Relaxed point defects in N5Mg3Ga3 (P2/m)

Each is one defect in a periodic cell, named by the atoms that it adds and removes. Nearby atoms may have rearranged, and its site needn't be the most stable one. Unless it was free, the lattice is the bulk crystal's, which may come from another functional.

One N vacancy (Ga24Mg24N39, charge +3), loosely relaxed in r2SCAN:
87
Lattice="5.7759 -6.5999 0.0004 5.7759 6.5999 0.0004 -1.9195 0 13.6431" pbc="T T T"
N 5.778 -0.003 0.006
Mg 3.862 -3.286 0.946
Mg 3.86 -0.002 0.95
Mg 9.596 -0.002 0.897
Mg 3.863 3.282 0.946
Mg 6.769 -4.918 0.955
Mg 6.728 -1.65 1.015
Mg 6.727 1.646 1.014
Mg 6.769 4.914 0.954
N 3.847 -3.286 2.998
N 3.854 -0.002 3.011
N 9.63 -0.002 2.969
N 3.847 3.282 2.998
N 6.745 -1.665 3.145
Ga -0.04 -0.002 3.098
N 6.745 1.661 3.145
N 6.724 -4.973 3.172
N 6.724 4.969 3.171
Ga 8.708 -1.667 3.475
Ga 2.938 -1.64 3.539
Ga 5.736 -0.002 3.547
Ga 2.939 1.636 3.539
Ga 8.708 1.663 3.475
Ga 5.706 -3.298 3.566
Ga 5.706 3.294 3.566
N 2.95 -1.64 5.542
N 8.777 -1.65 5.47
N 2.95 1.636 5.542
N 8.777 1.645 5.47
N 5.665 -3.328 5.604
Mg 6.766 -1.671 5.582
N 5.71 -0.002 5.598
Mg 6.765 1.667 5.581
N 5.665 3.323 5.604
Mg 1.003 -1.691 5.747
Mg 1.003 1.687 5.745
Ga 3.856 -0.002 5.933
Ga 3.811 -3.301 5.967
Ga 3.811 3.296 5.967
Ga 9.31 -0.002 6.084
Ga 5.805 -3.274 7.713
Ga 5.837 -0.002 7.675
Ga 5.805 3.27 7.714
N 3.954 -3.296 8.045
N 0.904 -1.637 8.009
Mg 2.898 -1.636 8.005
N 3.981 -0.002 8.034
N 9.694 -0.002 7.965
N 0.903 1.632 8.009
Mg 2.897 1.631 8.006
N 3.954 3.292 8.045
N 6.702 -1.65 8.101
N 6.702 1.646 8.102
Mg 8.664 -1.679 8.189
Mg 8.664 1.674 8.188
Ga -0.021 -0.002 8.272
Ga 3.924 -3.276 10.089
Ga 0.996 -1.736 10.142
Ga 6.681 -1.629 10.111
Ga 3.918 -0.003 10.055
Ga 6.681 1.624 10.112
Ga 0.997 1.73 10.143
Ga 3.924 3.272 10.089
Ga 9.598 -0.002 10.273
N 0.007 -0.003 10.44
N 2.889 -4.937 10.498
N 2.904 -1.65 10.5
N 2.905 1.645 10.5
N 2.889 4.933 10.497
N 5.789 -3.291 10.614
N 5.77 -0.002 10.638
N 5.788 3.286 10.614
Mg 2.886 -4.914 12.646
Mg 2.922 -1.641 12.636
Mg 0.034 -0.002 12.642
Mg 2.922 1.636 12.636
Mg 2.887 4.911 12.646
Mg 5.784 -3.277 12.676
Mg 5.754 -0.002 12.685
Mg 5.784 3.273 12.676
N 3.866 -3.296 13.631
N 0.973 -1.65 13.593
N 6.746 -1.655 13.633
N -1.906 -0.002 13.629
N 0.973 1.646 13.593
N 6.746 1.651 13.633
N 3.866 3.292 13.631

One N vacancy (Ga24Mg24N39, charge -3), loosely relaxed in r2SCAN:
87
Lattice="5.7759 -6.5999 0.0004 5.7759 6.5999 0.0004 -1.9195 0 13.6431" pbc="T T T"
N 8.665 -1.648 0.029
N 5.782 -0.001 0.026
N 8.667 1.646 0.029
N 2.89 1.656 0.001
N 5.782 -3.297 0.057
N 0.01 -0.002 0.055
N 5.782 3.296 0.058
Mg 3.849 -3.283 1.004
Mg 9.628 -0.001 0.987
Mg 3.849 3.282 1.005
Mg 6.765 -4.959 1.081
Mg 6.721 -1.638 1.077
Mg 6.723 1.637 1.076
Mg 6.765 4.956 1.083
Mg 3.837 -0.003 1.173
N 3.839 -3.334 3.041
N 9.596 -0.001 3.027
N 3.838 3.331 3.042
N 6.62 -4.924 3.176
N 6.825 -1.705 3.18
N 6.825 1.703 3.179
N 6.619 4.921 3.177
Ga 2.997 -1.492 3.336
Ga 5.571 0.001 3.317
Ga 2.997 1.49 3.337
Ga 5.687 -3.267 3.503
Ga 8.732 -1.66 3.533
Ga -0.093 -0.001 3.503
Ga 8.732 1.657 3.534
Ga 5.687 3.264 3.503
Mg 0.97 -1.663 5.37
Mg 6.73 -1.623 5.396
Mg 6.731 1.622 5.399
Mg 0.97 1.661 5.369
N 5.695 -3.288 5.63
N 2.932 -1.634 5.563
N 8.717 -1.648 5.597
N -0.076 -0.001 5.624
N 2.931 1.633 5.565
N 8.717 1.647 5.597
N 5.694 3.287 5.63
N 5.687 -0.001 5.653
Ga 3.831 -3.275 5.854
Ga 3.84 -0.001 5.885
Ga 9.624 -0.001 5.927
Ga 3.831 3.274 5.852
Ga 5.826 -3.296 7.672
Ga 0.069 -0.001 7.68
Ga 5.825 -0.001 7.68
Ga 5.826 3.295 7.672
Mg 8.648 -1.659 7.877
Mg 2.866 -1.647 7.882
Mg 2.866 1.646 7.876
Mg 8.649 1.658 7.879
N 3.955 -3.294 8.054
N 3.952 0 8.071
N 9.737 -0.001 8.052
N 3.955 3.293 8.054
N 0.904 -1.656 8.169
N 6.687 -1.651 8.167
N 6.687 1.65 8.166
N 0.904 1.654 8.168
Ga 3.898 -3.294 10.067
Ga 0.942 -1.654 10.14
Ga 6.722 -1.65 10.13
Ga 3.894 0 10.073
Ga 9.677 -0.001 10.071
Ga 6.722 1.649 10.13
Ga 0.942 1.653 10.139
Ga 3.897 3.292 10.066
N 2.905 -4.95 10.577
N 2.898 -1.651 10.583
N 2.897 1.649 10.583
N 2.905 4.949 10.579
N 5.773 -3.295 10.674
N -0.001 -0.001 10.674
N 5.778 0 10.67
N 5.773 3.294 10.674
Mg 2.923 -4.942 12.675
Mg 5.767 -3.292 12.715
Mg 2.896 -1.63 12.682
Mg 0.021 -0.001 12.722
Mg 5.768 0 12.708
Mg 2.897 1.628 12.682
Mg 5.766 3.289 12.714
Mg 2.921 4.94 12.676
N 0.968 -1.659 13.642

One N vacancy (Ga24Mg24N39, charge +1), loosely relaxed in r2SCAN:
87
Lattice="5.7759 -6.5999 0.0004 5.7759 6.5999 0.0004 -1.9195 0 13.6431" pbc="T T T"
N 5.775 -3.297 0.015
N 8.659 -1.654 0.008
N 5.774 -0.002 0.016
N 8.658 1.65 0.008
N 5.775 3.293 0.015
Mg 9.618 -0.002 0.931
Mg 6.738 -4.952 0.976
Mg 3.85 -3.294 0.969
Mg 6.734 -1.651 1.026
Mg 3.842 -0.002 0.951
Mg 6.734 1.646 1.026
Mg 3.85 3.29 0.969
Mg 6.738 4.948 0.977
N 3.843 -3.293 3.04
N 3.836 -0.002 3.021
N 9.621 -0.003 2.983
N 3.843 3.288 3.04
N 6.721 -4.966 3.118
N 6.72 4.961 3.12
N 6.747 -1.657 3.161
N 6.748 1.652 3.161
Ga -0.057 -0.001 3.406
Ga 2.896 -1.645 3.549
Ga 8.707 -1.645 3.541
Ga 2.896 1.64 3.549
Ga 8.707 1.641 3.541
Ga 5.732 -3.309 3.576
Ga 5.72 -0.002 3.563
Ga 5.731 3.303 3.575
N 5.691 -3.323 5.603
N 2.886 -1.636 5.559
Mg 6.778 -1.649 5.603
N 8.797 -1.605 5.561
N 5.676 -0.002 5.595
N 2.886 1.631 5.559
Mg 6.779 1.645 5.605
N 8.797 1.601 5.561
N 5.691 3.319 5.603
Mg 0.884 -1.554 5.758
Mg 0.883 1.55 5.763
Ga 3.821 -3.283 5.898
Ga 3.824 -0.002 5.921
Ga 9.88 -0.002 5.905
Ga 3.821 3.278 5.898
Ga 5.8 -3.282 7.708
Ga 5.816 -0.002 7.689
Ga 5.8 3.279 7.707
Mg 8.667 -1.639 7.85
Mg 8.668 1.635 7.851
N 3.947 -3.308 8.032
Mg 2.891 -1.653 7.958
N 3.959 -0.002 8.031
N 9.724 -0.002 8.039
Mg 2.892 1.649 7.96
N 3.948 3.305 8.032
N 0.914 -1.658 8.067
N 6.701 -1.649 8.082
N 6.701 1.645 8.082
N 0.914 1.653 8.066
Ga 0.01 -0.003 8.269
Ga 3.9 -3.321 10.054
Ga 0.997 -1.733 10.145
Ga 6.722 -1.641 10.09
Ga 3.913 -0.003 10.06
Ga 9.571 -0.003 10.123
Ga 6.722 1.636 10.09
Ga 0.996 1.728 10.145
Ga 3.9 3.317 10.055
N 2.883 -4.942 10.546
N 2.915 -1.66 10.519
N 0.013 -0.003 10.471
N 2.915 1.655 10.518
N 2.883 4.937 10.547
N 5.779 -3.286 10.617
N 5.784 -0.002 10.616
N 5.778 3.281 10.617
Mg 2.888 -4.933 12.645
Mg 2.918 -1.653 12.64
Mg 0.002 -0.002 12.624
Mg 2.918 1.649 12.64
Mg 2.888 4.93 12.645
Mg 5.77 -3.282 12.68
Mg 5.765 -0.002 12.679
Mg 5.77 3.278 12.681
N 0.964 -1.649 13.608
N 0.963 1.645 13.607
N 3.859 6.598 13.619

One N vacancy (Ga24Mg24N39, charge -1), relaxed in r2SCAN:
87
Lattice="5.7759 -6.5999 0.0004 5.7759 6.5999 0.0004 -1.9195 0 13.6431" pbc="T T T"
N 5.773 -3.29 0.015
N 2.89 -1.654 0.005
N 11.546 -0.002 0.002
N 2.891 1.65 0.004
N 5.772 3.286 0.016
Mg 9.604 -0.002 0.901
Mg 6.731 -4.941 0.991
Mg 3.844 -3.289 0.976
Mg 6.736 -1.651 1.017
Mg 3.867 -0.002 0.964
Mg 6.736 1.647 1.017
Mg 3.843 3.284 0.976
Mg 6.731 4.937 0.993
N 9.545 -0.002 2.884
N 3.856 -3.303 3.035
N 3.852 -0.002 3.019
N 3.855 3.298 3.035
N 6.751 -4.936 3.056
N 6.736 -1.653 3.149
N 6.735 1.648 3.15
N 6.751 4.932 3.06
Ga 2.899 -1.651 3.526
Ga 8.698 -1.634 3.511
Ga -0.077 -0.001 3.502
Ga 2.897 1.646 3.526
Ga 8.699 1.629 3.512
Ga 5.749 -3.32 3.568
Ga 5.725 -0.003 3.584
Ga 5.748 3.314 3.567
N 2.892 -1.634 5.541
N 8.851 -1.574 5.543
N 2.892 1.629 5.54
N 8.85 1.57 5.542
N 5.712 -3.325 5.601
Mg 6.81 -1.648 5.641
N 5.688 -0.002 5.608
Ga 10.095 -0.002 5.626
Mg 6.809 1.644 5.641
N 5.712 3.321 5.601
Mg 0.886 -1.535 5.718
Mg 0.887 1.531 5.73
Ga 3.835 -3.279 5.907
Ga 3.834 3.274 5.907
Ga 3.826 -0.002 5.951
Ga 5.808 -3.305 7.74
Ga -0.161 -0.003 7.736
Ga 5.828 -0.002 7.728
Ga 5.809 3.301 7.738
Mg 8.716 -1.574 7.806
Mg 8.715 1.57 7.807
N 3.935 -3.313 8.017
Mg 2.863 -1.654 8.04
N 3.961 -0.003 8.026
Mg 2.865 1.65 8.045
N 3.936 3.309 8.016
N 6.727 -1.66 8.068
N 0.883 -1.63 8.112
N 0.883 1.625 8.11
N 6.727 1.656 8.069
N 9.657 -0.002 8.385
Ga 3.872 -3.336 10.067
Ga 6.748 -1.667 10.098
Ga 0.912 -1.628 10.116
Ga 3.911 -0.003 10.073
Ga 0.911 1.623 10.116
Ga 6.748 1.663 10.097
Ga 3.873 3.333 10.068
Ga 9.623 -0.003 10.241
N 2.893 -1.649 10.492
N 2.893 1.644 10.49
N 2.86 -4.907 10.642
N 5.761 -3.304 10.603
N 5.796 -0.002 10.59
N 5.761 3.3 10.604
N 2.859 4.903 10.643
N 0.014 -0.002 10.708
Mg 2.899 -1.658 12.619
Mg 2.899 1.654 12.619
Mg 2.887 -4.922 12.673
Mg 5.773 -3.296 12.664
Mg 0.009 -0.003 12.713
Mg 5.765 -0.002 12.652
Mg 5.772 3.292 12.665
Mg 2.888 4.917 12.674
N 6.73 -1.662 13.634
N 3.857 -0.002 13.635
N 6.73 1.657 13.634

One N vacancy (Ga24Mg24N39, charge +2, atomic moments summing to 0.5 μB), loosely relaxed in r2SCAN:
87
Lattice="5.7759 -6.5999 0.0004 5.7759 6.5999 0.0004 -1.9195 0 13.6431" pbc="T T T"
N 5.78 -3.296 0.001
N 8.664 -1.655 -0.001
N 5.78 -0.002 0.018
N 8.664 1.65 -0.001
N 5.779 3.292 0.001
Mg 9.61 -0.002 0.911
Mg 6.754 -4.933 0.958
Mg 3.857 -3.293 0.959
Mg 6.734 -1.65 1.022
Mg 3.851 -0.002 0.952
Mg 6.734 1.646 1.022
Mg 3.857 3.289 0.96
Mg 6.754 4.928 0.957
N 3.846 -3.29 3.025
N 3.845 -0.002 3.023
N 9.625 -0.003 2.986
N 3.847 3.285 3.025
N 6.723 -4.965 3.134
N 6.723 4.959 3.134
N 6.75 -1.66 3.156
Ga -0.043 -0.003 3.227
N 6.75 1.655 3.156
Ga 8.706 -1.66 3.52
Ga 2.914 -1.644 3.543
Ga 2.914 1.64 3.543
Ga 8.706 1.655 3.52
Ga 5.722 -3.297 3.574
Ga 5.732 -0.002 3.56
Ga 5.722 3.292 3.574
N 8.791 -1.629 5.531
N 8.791 1.625 5.531
N 5.683 -3.325 5.604
Mg 6.778 -1.655 5.618
N 2.903 -1.638 5.554
N 5.688 -0.002 5.596
N 2.903 1.634 5.554
Mg 6.778 1.651 5.618
N 5.683 3.321 5.604
Mg 0.92 -1.597 5.747
Mg 0.919 1.593 5.747
Ga 3.819 -3.285 5.928
Ga 3.836 -0.002 5.912
Ga 3.819 3.282 5.928
Ga 9.63 -0.002 6.01
Ga 5.802 -3.281 7.709
Ga 5.815 -0.002 7.683
Ga 5.802 3.277 7.709
Mg 2.89 1.638 7.95
N 3.951 -3.295 8.034
N 0.909 -1.651 8.049
Mg 8.661 -1.665 8.028
Mg 2.89 -1.642 7.95
N 3.963 -0.002 8.031
N 9.718 -0.002 8.01
N 0.909 1.647 8.049
Mg 8.661 1.661 8.027
N 3.951 3.291 8.033
N 6.694 -1.648 8.086
N 6.694 1.644 8.086
Ga 0.007 -0.002 8.281
Ga 3.912 -3.292 10.064
Ga 1.001 -1.737 10.144
Ga 6.698 -1.634 10.099
Ga 3.906 -0.003 10.055
Ga 6.698 1.63 10.099
Ga 1.001 1.733 10.144
Ga 3.911 3.287 10.064
Ga 9.59 -0.002 10.185
N 2.885 -4.938 10.505
N 2.91 -1.656 10.52
N 0.012 -0.002 10.46
N 2.911 1.651 10.52
N 2.884 4.934 10.505
N 5.782 -3.287 10.616
N 5.774 -0.002 10.623
N 5.781 3.283 10.616
Mg 2.889 -4.926 12.638
Mg 2.921 -1.645 12.642
Mg 0.02 -0.002 12.629
Mg 2.921 1.64 12.642
Mg 2.889 4.922 12.638
Mg 5.777 -3.279 12.678
Mg 5.76 -0.002 12.681
Mg 5.777 3.274 12.678
N 0.97 -1.65 13.603
N -1.91 -0.002 13.618
N 0.97 1.646 13.603

One N vacancy (Ga24Mg24N39, charge -2, atomic moments summing to 0.6 μB), loosely relaxed in r2SCAN:
87
Lattice="5.7759 -6.5999 0.0004 5.7759 6.5999 0.0004 -1.9195 0 13.6431" pbc="T T T"
N 5.789 -3.298 0.045
N 8.676 -1.653 0.027
N 2.903 -1.646 0.03
N 0.014 -0.001 0.043
N 2.903 1.644 0.031
N 8.676 1.652 0.026
N 5.789 3.296 0.046
Mg 3.86 -3.282 0.994
Mg 9.634 -0.001 0.979
Mg 3.859 3.281 0.994
Mg 6.751 -4.956 1.07
Mg 6.737 -1.643 1.057
Mg 3.883 -0.001 1.135
Mg 6.737 1.641 1.057
Mg 6.751 4.955 1.069
N 3.829 -3.25 3.036
N 9.596 -0.001 3.024
N 3.829 3.248 3.037
N 6.607 -4.923 3.175
N 6.832 -1.706 3.169
N 6.832 1.704 3.169
N 6.608 4.921 3.175
Ga 5.652 -0.001 3.299
Ga 2.89 -1.475 3.427
Ga 2.89 1.473 3.427
Ga 5.685 -3.253 3.523
Ga 8.738 -1.687 3.531
Ga -0.101 -0.001 3.528
Ga 8.738 1.685 3.531
Ga 5.686 3.251 3.523
Mg 0.947 -1.667 5.45
Mg 6.738 -1.62 5.419
Mg 6.738 1.618 5.42
Mg 0.946 1.665 5.449
N 2.923 -1.626 5.542
N 2.923 1.624 5.543
N 5.68 -3.274 5.618
N 8.723 -1.658 5.578
N -0.095 -0.001 5.615
N 5.681 -0.001 5.633
N 8.724 1.656 5.578
N 5.68 3.273 5.618
Ga 3.82 -3.266 5.883
Ga 3.84 -0.001 5.915
Ga 9.605 -0.001 5.924
Ga 3.82 3.265 5.882
Ga 5.825 -3.286 7.673
Ga 0.053 -0.001 7.679
Ga 5.834 -0.001 7.677
Ga 5.824 3.284 7.673
Mg 8.654 -1.66 7.904
Mg 2.868 -1.643 7.93
Mg 2.867 1.642 7.927
Mg 8.654 1.659 7.905
N 3.956 -3.29 8.043
N 9.732 -0.001 8.047
N 3.955 3.288 8.043
N 0.899 -1.656 8.139
N 3.96 -0.001 8.058
N 0.899 1.655 8.139
N 6.691 -1.651 8.155
N 6.691 1.65 8.155
Ga 3.903 -3.297 10.069
Ga 0.939 -1.654 10.122
Ga 6.723 -1.652 10.125
Ga 3.907 -0.001 10.074
Ga 9.679 -0.002 10.072
Ga 0.94 1.652 10.123
Ga 6.724 1.65 10.124
Ga 3.903 3.295 10.068
N 2.907 -4.95 10.562
N 2.898 -1.651 10.557
N 2.898 1.649 10.558
N 2.906 4.948 10.563
N 5.778 -3.3 10.666
N 0.005 -0.001 10.666
N 5.786 -0.001 10.659
N 5.778 3.298 10.666
Mg 2.924 -4.944 12.665
Mg 5.778 -3.3 12.712
Mg 2.909 -1.633 12.664
Mg 0.028 -0.001 12.724
Mg 5.783 -0.001 12.698
Mg 2.909 1.632 12.665
Mg 5.778 3.298 12.712
Mg 2.924 4.942 12.665
N 3.877 -0.001 13.64

One Mg vacancy (Ga24Mg23N40, charge -2), relaxed in r2SCAN:
87
Lattice="5.7759 -6.5999 0.0004 5.7759 6.5999 0.0004 -1.9195 0 13.6431" pbc="T T T"
N 2.887 -1.652 0.027
N 8.662 -1.651 0.027
N 5.776 -0.005 0.037
N 2.888 1.648 0.008
N 5.776 3.302 0.036
Mg 6.72 -4.952 0.975
Mg 3.87 -3.306 0.978
Mg 6.717 -1.664 1.044
Mg 3.845 0.001 1.001
Mg 9.646 0.002 0.978
Mg 6.743 1.648 1.031
Mg 3.845 3.295 1.001
Mg 6.718 4.96 1.044
N 6.744 -4.952 3
N 3.875 -3.317 3.034
N 9.651 0.012 3.034
N 3.838 0.005 3.054
N 6.735 1.648 3.132
N 3.838 3.291 3.054
N 6.739 -1.67 3.151
N 6.74 4.965 3.151
Ga 2.926 -1.671 3.544
Ga 8.7 -1.633 3.544
Ga 5.729 -0.014 3.575
Ga 2.819 1.648 3.629
Ga 8.696 1.647 3.553
Ga 5.729 3.31 3.575
Ga 5.781 -3.402 3.677
Ga 0.005 0.098 3.676
N 5.668 -3.32 5.609
N 2.936 -1.657 5.556
Mg 6.735 -1.684 5.63
Mg 0.96 -1.62 5.631
N 8.711 -1.647 5.556
N -0.108 0.016 5.608
N 5.691 -0.012 5.602
N 2.935 1.648 5.569
N 8.697 1.648 5.559
N 5.691 3.309 5.602
Mg 6.734 1.648 5.675
Ga 3.837 -3.307 5.916
Ga 3.822 0.005 5.868
Ga 9.613 0.003 5.915
Ga 3.822 3.291 5.867
Ga 5.866 -3.403 7.575
Ga 0.09 0.099 7.575
Ga 5.785 -0.023 7.706
Mg 2.79 1.648 7.691
Ga 5.785 3.319 7.705
Mg 2.893 -1.653 7.935
Mg 8.669 -1.65 7.934
N 3.985 -3.303 8.032
N 3.926 0.029 8.038
N 9.76 -0.002 8.032
Mg 8.67 1.648 7.973
N 3.926 3.267 8.038
N 6.68 -1.677 8.073
N 0.904 -1.626 8.072
N 6.679 1.648 8.078
N 0.915 1.648 8.249
Ga 3.924 -3.29 10.042
Ga 3.871 0.034 10.048
Ga 9.699 -0.014 10.042
Ga 3.871 3.262 10.048
Ga 6.705 -1.672 10.068
Ga 0.93 -1.632 10.067
Ga 6.713 1.648 10.088
Ga 0.949 1.648 10.156
N 2.899 -4.952 10.5
N 2.889 -1.645 10.514
N 2.889 4.941 10.515
N 5.775 -0.005 10.615
N 2.899 1.648 10.624
N 5.775 3.301 10.614
N 5.776 -3.289 10.673
N 0 -0.015 10.671
Mg 2.896 -4.952 12.605
Mg 2.901 -1.646 12.626
Mg 2.901 4.943 12.627
Mg 5.779 -3.288 12.694
Mg 0.003 -0.016 12.693
Mg 5.771 -0.011 12.679
Mg 2.904 1.648 12.678
Mg 5.771 3.307 12.679
N 3.85 -3.299 13.627
N 9.626 -0.005 13.628
N 6.743 1.648 13.642

One Mg vacancy (Ga24Mg23N40, charge -1, atomic moments summing to 0.7 μB), loosely relaxed in r2SCAN:
87
Lattice="5.7759 -6.5999 0.0004 5.7759 6.5999 0.0004 -1.9195 0 13.6431" pbc="T T T"
N 2.884 -1.653 0.024
N 8.66 -1.651 0.025
N 5.775 -0.007 0.035
N 2.887 1.648 0
N 5.774 3.303 0.035
Mg 6.723 -4.952 0.959
Mg 3.864 -3.307 0.963
Mg 6.717 -1.663 1.035
Mg 3.844 0.002 0.995
Mg 9.64 0.003 0.964
Mg 6.739 1.648 1.023
Mg 3.843 3.293 0.995
Mg 6.717 4.959 1.035
N 6.745 -4.952 2.996
N 3.869 -3.318 3.027
N 9.645 0.014 3.027
N 3.84 0.005 3.053
N 6.727 1.648 3.13
N 3.839 3.291 3.053
N 6.737 -1.679 3.163
N 6.737 4.975 3.163
Ga 2.932 -1.667 3.534
Ga 8.708 -1.637 3.535
Ga 8.681 1.648 3.539
Ga 5.77 -3.395 3.608
Ga 5.729 -0.014 3.576
Ga -0.005 0.091 3.606
Ga 2.83 1.648 3.622
Ga 5.729 3.31 3.576
N 2.967 -1.666 5.549
N 8.682 1.648 5.544
N 5.671 -3.415 5.605
Mg 6.766 -1.721 5.638
Mg 0.991 -1.582 5.638
N 8.743 -1.637 5.55
N 5.704 -0.05 5.605
N -0.105 0.111 5.604
N 2.941 1.648 5.569
N 5.704 3.346 5.605
Mg 6.718 1.648 5.693
Ga 3.807 -3.331 5.94
Ga 3.834 0.007 5.876
Ga 9.583 0.028 5.94
Ga 3.834 3.289 5.876
Ga 5.855 -3.398 7.643
Ga 0.079 0.093 7.642
Ga 5.786 -0.026 7.71
Mg 2.797 1.648 7.702
Ga 5.786 3.322 7.71
N 3.978 -3.305 8.025
Mg 8.673 -1.654 7.962
Mg 2.898 -1.649 7.962
N 3.929 0.028 8.037
N 9.754 0.002 8.026
Mg 8.66 1.648 8.032
N 3.929 3.268 8.037
N 6.683 -1.684 8.058
N 0.907 -1.62 8.058
N 6.674 1.648 8.071
N 0.918 1.648 8.255
Ga 3.921 -3.287 10.06
Ga 6.706 -1.669 10.076
Ga 0.931 -1.635 10.076
Ga 3.873 0.037 10.051
Ga 9.696 -0.016 10.06
Ga 6.701 1.648 10.091
Ga 3.873 3.259 10.051
Ga 0.956 1.648 10.173
N 2.895 -4.951 10.481
N 2.887 -1.645 10.503
N 2.887 4.941 10.503
N 5.775 -0.008 10.608
N 2.901 1.648 10.622
N 5.775 3.304 10.608
N 5.776 -3.288 10.662
N 0 -0.017 10.661
Mg 2.892 -4.952 12.601
Mg 2.9 -1.643 12.628
Mg 2.9 4.939 12.628
Mg 5.781 -3.285 12.691
Mg 0.005 -0.019 12.691
Mg 5.767 -0.011 12.679
Mg 2.905 1.648 12.68
Mg 5.767 3.307 12.679
N 3.849 -3.299 13.622
N 9.625 -0.005 13.622
N 6.741 1.648 13.635

One Ga vacancy (Ga23Mg24N40, charge -3), relaxed in r2SCAN:
87
Lattice="5.7759 -6.5999 0.0004 5.7759 6.5999 0.0004 -1.9195 0 13.6431" pbc="T T T"
N 5.774 -3.294 0.043
N 2.898 -1.646 0.04
N 2.897 1.65 0.04
N 5.774 3.299 0.043
N 8.663 -1.645 0.068
N -0.009 0.003 0.086
N 8.663 1.65 0.068
Mg 3.854 -3.284 0.983
Mg 6.725 -1.639 1.016
Mg 3.877 0.002 0.978
Mg 6.725 1.643 1.016
Mg 3.854 3.289 0.984
Mg 6.721 -4.965 1.121
Mg 9.662 0.002 1.132
Mg 6.721 4.97 1.121
N 3.891 -3.32 3.016
N 3.872 0.002 3.023
N 3.891 3.324 3.017
N 6.877 -4.775 3.122
N 6.672 -1.625 3.094
N 6.672 1.63 3.094
N 6.876 4.78 3.123
N 9.408 0.002 3.162
Ga 5.764 -3.289 3.513
Ga 2.957 -1.676 3.497
Ga 8.589 -1.71 3.484
Ga 2.957 1.68 3.497
Ga 8.589 1.715 3.484
Ga 5.764 3.294 3.514
Ga 5.732 0.003 3.584
Ga 9.788 0.001 5.15
Mg 0.916 -1.532 5.204
Mg 0.915 1.535 5.2
N 8.726 -1.645 5.525
N 8.726 1.648 5.525
N 5.709 -3.336 5.595
N 2.931 -1.645 5.558
N 5.687 0.002 5.607
N 2.93 1.649 5.558
N 5.709 3.338 5.595
Mg 6.745 -1.663 5.706
Mg 6.745 1.666 5.707
N -0.07 0.002 5.811
Ga 3.847 -3.298 5.874
Ga 3.827 0.002 5.913
Ga 3.847 3.301 5.874
Ga 5.828 -3.38 7.683
Ga -0.06 0.002 7.689
Ga 5.827 3.382 7.684
Mg 8.728 -1.562 7.753
Ga 5.81 0.002 7.765
Mg 8.729 1.565 7.752
Mg 2.831 -1.66 7.863
Mg 2.83 1.663 7.861
N 3.945 -3.309 8.03
N 3.938 0.002 8.036
N 3.945 3.312 8.031
N 6.72 -1.673 8.07
N 6.72 1.676 8.07
N 0.894 -1.621 8.226
N 0.894 1.624 8.227
N 9.719 0.002 8.297
Ga 3.878 -3.318 10.06
Ga 6.753 -1.675 10.099
Ga 3.88 0.002 10.069
Ga 6.754 1.678 10.098
Ga 3.878 3.321 10.061
Ga 0.929 -1.629 10.156
Ga 9.66 0.002 10.165
Ga 0.93 1.633 10.157
N 2.907 -1.648 10.567
N 5.797 0.002 10.601
N 2.908 1.652 10.568
N 2.875 -4.92 10.658
N 5.765 -3.287 10.667
N 5.765 3.29 10.666
N 2.875 4.924 10.659
N 0.011 0.002 10.769
Mg 2.909 -1.655 12.637
Mg 2.909 1.659 12.638
Mg 2.901 -4.955 12.713
Mg 5.762 -3.313 12.712
Mg 5.818 0.002 12.687
Mg 5.761 3.318 12.712
Mg 2.901 4.96 12.714
Mg -0.013 0.002 12.766
N 3.866 0.002 13.641

One interstitial N atom (Ga24Mg24N41, charge +1, atomic moments summing to 1.3 μB), loosely relaxed in r2SCAN:
89
Lattice="5.7759 -6.5999 0.0004 5.7759 6.5999 0.0004 -1.9195 0 13.6431" pbc="T T T"
N 5.774 -3.295 0.019
N 2.882 -1.64 0.043
N 5.774 0.017 0.021
N 8.658 1.651 0.043
N 5.774 6.594 0.022
N 5.907 3.301 0.672
Mg 6.721 -4.924 1.026
Mg 3.867 -3.295 1.034
Mg 6.721 -1.665 1.025
Mg 3.868 0.014 1.008
Mg 9.645 -0.002 1.01
Mg 3.711 3.306 1.018
Mg 6.848 1.464 1.17
Mg 6.847 5.145 1.17
N 3.831 3.305 3.041
N 6.74 -4.944 3.115
N 3.861 -3.293 3.075
N 6.741 -1.645 3.115
N 3.851 0.004 3.05
N 9.625 0.008 3.052
N 0.969 -1.627 3.23
N 6.745 1.638 3.231
Ga 5.76 -3.294 3.608
Ga 2.94 -1.642 3.599
Ga 8.679 -1.642 3.582
Ga -0.052 0.044 3.626
Ga 5.725 -0.032 3.626
Ga 2.903 1.653 3.581
Ga 8.715 1.656 3.6
Ga 5.707 3.305 3.588
N 5.691 -3.295 5.619
Mg 0.957 -1.644 5.584
N 2.944 -1.642 5.601
N 8.716 -1.646 5.565
N -0.1 0.018 5.634
N 5.675 -0.007 5.634
N 2.94 1.657 5.563
Mg 6.733 1.654 5.587
N 8.72 1.654 5.601
N 5.665 3.305 5.627
Mg 6.755 -1.648 5.779
Mg 0.979 1.659 5.78
Ga 3.842 -3.294 5.933
Ga 3.82 0.023 5.963
Ga 9.596 -0.011 5.964
Ga 3.809 3.305 5.975
Ga 0.031 -0.015 7.725
Ga 5.806 0.025 7.725
Ga 5.819 3.306 7.704
Ga 5.786 -3.295 7.756
Mg 2.87 -1.648 7.909
Mg 8.646 1.659 7.912
N 3.935 -3.294 8.062
N 0.91 -1.648 8.125
N 6.683 -1.641 8.083
Mg 8.67 -1.644 8.088
N 3.951 -0.007 8.053
N 9.727 0.018 8.053
N 0.908 1.652 8.084
Mg 2.894 1.655 8.094
N 6.685 1.659 8.124
N 3.963 3.305 8.059
Ga 3.864 -3.295 10.074
Ga 0.944 -1.643 10.107
Ga 6.688 -1.641 10.086
Ga 3.9 -0.032 10.06
Ga 9.676 0.041 10.06
Ga 0.911 1.654 10.087
Ga 6.72 1.655 10.106
Ga 3.915 3.307 10.097
N 8.656 -1.626 10.459
N 2.881 1.638 10.458
N 2.885 -4.944 10.568
N 5.764 -3.293 10.605
N 2.885 -1.646 10.569
N -0.001 0.008 10.633
N 5.775 0.004 10.633
N 5.791 3.306 10.646
Mg 2.782 1.467 12.518
Mg 2.781 5.146 12.518
Mg 5.762 -3.294 12.648
Mg 2.907 -4.925 12.657
Mg 2.907 -1.664 12.657
Mg -0.017 -0.004 12.674
Mg 5.759 0.014 12.674
Mg 5.914 3.305 12.667
N 3.72 3.31 13.025
N 6.745 -1.639 13.641
N 0.969 1.651 13.64
